Orthorhombic Na4Mg2Zn2Sb3As from first principles

This crystal was built from Li2MgZnAs2 (P-4m2; itself a constructed crystal) by replacing Li by Na, then replacing 75% of the As by Sb in an ordered pattern.

The geometry is from HSE06 (our DFT code, 420 eV cutoff) under symmetry constraints. Single-point runs followed with MN12-L (VASP). Values from r2SCAN (our DFT code) and the machine-learned potential PET-OMAD-S follow a separate relaxation.

Computing times, on virtual CPUs of a shared AMD EPYC server
Method | k-points | One run
HSE06 (our DFT code) | 4×4×4 | 86 s on 4 CPUs
r2SCAN (our DFT code) | 4×4×4 | 69 s on 1 CPU
MN12-L (VASP) | 4×4×4 | not given
r2SCAN+D3(BJ) (VASP) | 4×4×4 | not given
B1WC (VASP) | 2×2×2 | not given
PET-OMAD-S | n/a | under 1 s on 1 CPU
One run is the wall time to compute the 12-atom cell from scratch, at fixed geometry with those k-points, plus any analysis of its bands, orbitals and charges, which differs between methods.

Spin-orbit coupling is left out of the properties listed below, though the crystal holds Sb. MN12-L is a nonseparable meta-GGA of the Minnesota family, fitted to molecules and solids. MN12-L typically makes a semiconductor's gap 0.8 eV too narrow.

Property | HSE06 | r2SCAN | PET-OMAD-S | MN12-L
Band gap (eV) | 1.21 | 1.04 | n/a | 0.77
Formation energy (eV/atom) | −0.426 | −0.452 | −0.304 | n/a
Volume per atom (Å³) | 26.57 | 26.35 | 26.09 | n/a
Harmonic-mean hole mass (m_e) | n/a | 0.22 | n/a | n/a

In HSE06 the gap is direct in this ordered cell.

At 0 K, HSE06 finds a vibration that is very soft or unstable.

Orthorhombic, Fmm2 (No. 42), with a = 9.199 Å, b = 10.121 Å, c = 13.698 Å
Na 8c (0, 0.2517, 0.2328), 8d (0.202, 0, 0.0084)
Mg 8d (0.239, 0, 0.2559)
Zn 8c (0, 0.1993, 0.4829)
Sb 4a (0, 0, 0.6184), 8b (1/4, 1/4, 0.3827)
As 4a (0, 0, 0.1561)

Zn has 3 Sb at 2.73 to 2.74 Å.